Relaxed surfaces of Fe3InGe2 (P6/mmm)

Miller indices refer to the conventional cell with roughly a = 5.3 Å, c = 4.0 Å. A slab's termination, or an adsorbate's site, needn't be the most stable one. Unless it was free, the lattice is the bulk crystal's, which may come from another functional.

A (0001) slab (12 Fe, 8 Ge and 4 In atoms, net moment 1.4 μB), relaxed in r2SCAN with the first 12 atoms held:
24
Lattice="5.2049 0 0 -2.6025 4.5076 0 0 0 28.2627" pbc="T T F"
Ge 2.602 1.503 11.148
Ge 0 3.005 11.148
In 0 0 13.137
Fe 2.602 0 13.137
Fe -1.301 2.254 13.137
Fe 1.301 2.254 13.137
Ge 2.602 1.503 15.126
Ge 0 3.005 15.126
In 0 0 17.115
Fe 2.602 0 17.115
Fe -1.301 2.254 17.115
Fe 1.301 2.254 17.115
Ge 2.602 1.503 7.134
Ge 0 3.005 7.134
In 0 0 8.876
Fe 2.602 0 9.182
Fe -1.301 2.254 9.182
Fe 1.301 2.254 9.182
Ge 2.602 1.503 19.08
Ge 0 3.005 19.08
Fe 2.602 0 21.051
Fe -1.301 2.254 21.051
Fe 1.301 2.254 21.051
In 0 0 21.677

A (0001) slab (24 Fe, 16 Ge and 8 In atoms), relaxed in r2SCAN:
48
Lattice="5.2049 0 0 0 9.0152 0 0 0 30.2516" pbc="T T F"
Ge 2.602 1.509 7.178
Ge 0 2.999 7.178
In 2.602 4.528 8.641
In 0 8.995 8.641
Fe 2.602 0.009 9.164
Fe 1.301 2.254 9.234
Fe 3.904 2.254 9.234
Fe 0 4.498 9.164
Fe 1.301 6.761 9.21
Fe 3.904 6.761 9.21
Ge 2.602 1.484 11.182
Ge 0 3.024 11.182
Ge 0 5.977 11.151
Ge 2.602 7.545 11.151
In 0 0.001 13.068
Fe 0 4.509 13.148
In 2.602 4.507 13.068
Fe 1.301 6.761 13.132
Fe 3.904 6.761 13.132
Fe 2.602 9.014 13.148
Fe 1.301 2.254 13.162
Fe 3.904 2.254 13.162
Ge 2.602 1.496 15.13
Ge 0 3.012 15.13
Ge 0 6.003 15.122
Ge 2.602 7.52 15.122
Fe 2.602 0.002 17.103
Fe 1.301 2.254 17.121
Fe 3.904 2.254 17.121
Fe 0 4.506 17.103
Fe 1.301 6.761 17.09
Fe 3.904 6.761 17.09
In 0 -0.001 17.183
In 2.602 4.508 17.183
Ge 2.602 1.468 19.1
Ge 0 3.04 19.1
Ge 0 5.992 19.07
Ge 2.602 7.531 19.07
Fe 1.301 2.254 21.04
Fe 3.904 2.254 21.04
Fe 1.301 6.761 21.018
Fe 3.904 6.761 21.018
Fe 0 4.518 21.088
Fe 2.602 9.005 21.088
In 0 0.021 21.61
In 2.602 4.487 21.61
Ge 0 6.015 23.075
Ge 2.602 7.507 23.075

A (10-10) slab (18 Fe, 12 Ge and 6 In atoms), relaxed in r2SCAN:
36
Lattice="5.2049 0 0 0 7.9558 0 0 0 27.8628" pbc="T T F"
In 0 3.978 6.916
Fe 2.602 3.978 7.382
Ge 2.602 1.961 8.682
Ge 2.602 5.995 8.682
Fe 1.292 3.978 9.397
Fe 3.913 3.978 9.397
Fe 1.296 0 9.458
Fe 3.909 0 9.458
Ge 0 1.998 10.083
Ge 0 5.958 10.083
In 2.602 3.978 11.638
Fe 0 0 11.658
In 2.602 0 11.719
Fe 0 3.978 11.676
Ge 0 1.988 13.181
Ge 0 5.968 13.181
Fe 1.313 3.978 13.903
Fe 3.892 3.978 13.903
Fe 1.29 0 13.959
Fe 3.915 0 13.959
Ge 2.602 1.99 14.682
Ge 2.602 5.966 14.682
In 0 3.978 16.144
In 0 0 16.224
Fe 2.602 0 16.186
Fe 2.602 3.978 16.204
Ge 2.602 1.98 17.779
Ge 2.602 5.976 17.779
Fe 1.307 3.978 18.404
Fe 3.898 3.978 18.404
Fe 1.31 0 18.465
Fe 3.894 0 18.465
Ge 0 2.017 19.181
Ge 0 5.939 19.181
Fe 0 0 20.48
In 2.602 0 20.946

A (20-21) slab (18 Fe, 12 Ge and 6 In atoms), relaxed in r2SCAN:
36
Lattice="5.2049 0 0 2.6025 9.144 0 0 0 24.7983" pbc="T T F"
In 5.205 0.027 7.18
Ge 2.602 2.321 7.197
Fe 1.372 4.465 7.514
Fe 3.832 4.465 7.514
Fe 5.205 9.082 7.602
Ge 5.205 6.641 7.703
Ge 2.602 5.966 9.069
In 5.205 3.275 9.391
Fe 3.884 8.047 9.396
Fe 6.526 8.047 9.396
Fe 2.602 3.487 9.478
Ge 2.602 1.004 9.815
Ge 5.205 0.255 11.087
In 5.205 6.885 11.339
Fe 2.602 6.933 11.386
Fe 1.298 2.335 11.457
Fe 3.907 2.335 11.457
Ge 2.602 4.439 11.764
Ge 5.205 3.722 13.034
Fe 3.9 5.827 13.342
Fe 6.51 5.827 13.342
Fe 5.205 1.229 13.413
In 2.602 1.276 13.459
Ge 2.602 7.906 13.711
Ge 5.205 7.158 14.983
Fe 5.205 4.675 15.321
Fe 1.282 0.115 15.402
Fe 3.923 0.115 15.402
In 2.602 4.886 15.407
Ge 5.205 2.195 15.729
Ge 2.602 1.52 17.096
Fe 5.205 8.224 17.197
Fe 1.23 3.696 17.284
Fe 3.975 3.696 17.284
Ge 5.205 5.841 17.601
In 2.602 8.134 17.618

A (11-21) slab (30 Fe, 20 Ge and 10 In atoms), relaxed in r2SCAN with the first 16 atoms held:
60
Lattice="9.0152 0 0 0 9.5072 0 0 0 25.229" pbc="T T F"
Fe 0 1.904 11.526
In 4.508 1.904 11.526
In 0 6.658 11.526
Fe 4.508 6.658 11.526
Fe 2.254 1.192 12.614
Fe 6.761 1.192 12.614
Ge 1.503 3.568 12.614
Ge 7.513 3.568 12.614
Fe 2.254 5.945 12.614
Fe 6.761 5.945 12.614
Ge 3.005 8.322 12.614
Ge 6.01 8.322 12.614
In 0 0.479 13.703
Fe 4.508 0.479 13.703
Fe 0 5.233 13.703
In 4.508 5.233 13.703
Ge 2.64 1.725 7.934
Ge 6.376 1.725 7.934
Ge 1.868 6.479 7.934
Ge 7.147 6.479 7.934
Fe 2.245 4.062 8.366
Fe 6.77 4.062 8.366
Fe 2.262 8.816 8.366
Fe 6.753 8.816 8.366
In 0 2.579 8.762
In 4.508 7.333 8.762
Fe 4.508 0.561 9.016
Fe 0 5.315 9.016
Fe 4.508 3.241 9.213
Fe 0 7.995 9.213
Fe 2.211 2.616 10.414
Fe 6.804 2.616 10.414
Fe 2.297 7.37 10.414
Fe 6.719 7.37 10.414
Ge 1.484 0.214 10.458
Ge 7.531 0.214 10.458
Ge 3.023 4.968 10.458
Ge 5.992 4.968 10.458
Ge 3.026 2.194 14.757
Ge 5.99 2.194 14.757
Fe 2.202 4.557 14.791
Fe 6.814 4.557 14.791
Ge 1.482 6.948 14.757
Ge 7.533 6.948 14.757
Fe 2.306 9.31 14.791
Fe 6.709 9.31 14.791
Fe 4.508 3.937 15.981
Fe 0 8.69 15.981
In 0 3.736 16.119
In 4.508 8.49 16.119
Ge 1.541 0.965 16.917
Ge 7.474 0.965 16.917
Fe 2.422 3.287 16.913
Fe 6.594 3.287 16.913
Ge 2.966 5.719 16.917
Ge 6.049 5.719 16.917
Fe 2.086 8.041 16.913
Fe 6.929 8.041 16.913
In 4.508 1.593 17.7
In 0 6.347 17.7

A (30-31) slab (48 Fe, 32 Ge and 16 In atoms), relaxed in r2SCAN:
96
Lattice="5.2049 0 0 0 25.5133 0 0 0 26.9904" pbc="T T F"
In 0 0.004 6.949
Fe 2.602 25.351 7.388
Ge 0 18.703 7.923
Fe 1.227 20.848 7.942
Fe 3.978 20.848 7.942
Ge 2.602 22.985 7.887
In 2.602 16.469 8.248
Fe 0 16.427 8.678
Ge 0 14.039 9.142
Ge 2.602 1.281 9.33
Ge 2.602 9.709 9.296
Fe 1.373 11.87 9.276
Fe 3.832 11.87 9.276
Ge 0 22.559 9.307
Fe 1.291 24.647 9.27
Fe 3.914 24.647 9.27
In 0 7.462 9.653
In 2.602 19.96 9.967
Fe 0 20.186 10.024
Fe 2.602 7.43 10.081
Ge 0 0.797 10.602
Ge 2.602 5.059 10.572
Ge 2.602 13.584 10.597
Fe 1.324 15.684 10.604
Fe 3.881 15.684 10.604
Fe 1.303 2.905 10.724
Fe 3.902 2.905 10.724
Ge 0 17.806 10.724
In 0 10.986 11.316
Fe 2.602 11.21 11.375
Fe 0 23.912 11.418
In 2.602 23.869 11.371
Ge 0 4.592 11.933
Fe 1.28 6.702 12.023
Fe 3.925 6.702 12.023
Ge 2.602 8.823 12.101
Ge 2.602 17.272 12.086
Ge 0 21.5 12.128
Fe 1.303 19.373 12.154
Fe 3.902 19.373 12.154
In 0 14.841 12.696
Fe 2.602 14.895 12.745
Fe 0 2.157 12.809
In 2.602 2.154 12.884
Ge 0 8.259 13.492
Fe 1.294 10.388 13.503
Fe 3.911 10.388 13.503
Ge 2.602 12.504 13.489
Ge 2.602 20.989 13.501
Fe 1.294 23.105 13.487
Fe 3.91 23.105 13.487
Ge 0 25.233 13.498
In 2.602 5.826 14.106
Fe 0 5.822 14.181
Fe 2.602 18.597 14.245
In 0 18.652 14.294
Fe 1.303 14.12 14.836
Fe 3.902 14.12 14.836
Ge 0 11.993 14.862
Ge 2.602 16.221 14.903
Ge 2.602 24.67 14.889
Fe 1.28 1.278 14.967
Fe 3.925 1.278 14.967
Ge 0 3.388 15.057
Fe 0 9.581 15.572
In 2.602 9.624 15.619
Fe 2.602 22.283 15.615
In 0 22.507 15.674
Fe 1.303 5.074 16.266
Fe 3.902 5.074 16.266
Ge 0 15.687 16.266
Ge 2.602 2.92 16.418
Ge 0 7.183 16.388
Fe 1.324 17.808 16.385
Fe 3.881 17.808 16.385
Ge 2.602 19.908 16.393
Fe 2.602 0.549 16.909
Fe 0 13.307 16.965
In 2.602 13.533 17.023
In 0 0.517 17.337
Ge 2.602 6.699 17.66
Fe 1.291 8.846 17.72
Fe 3.914 8.846 17.72
Ge 0 10.934 17.682
Fe 1.373 21.623 17.713
Fe 3.832 21.623 17.713
Ge 2.602 23.784 17.693
Ge 0 19.454 17.848
Fe 0 17.066 18.312
In 2.602 17.024 18.742
Fe 1.227 12.645 19.048
Fe 3.978 12.645 19.048
Ge 2.602 10.508 19.103
Ge 0 14.79 19.066
Fe 2.602 8.142 19.602
In 0 7.976 20.04
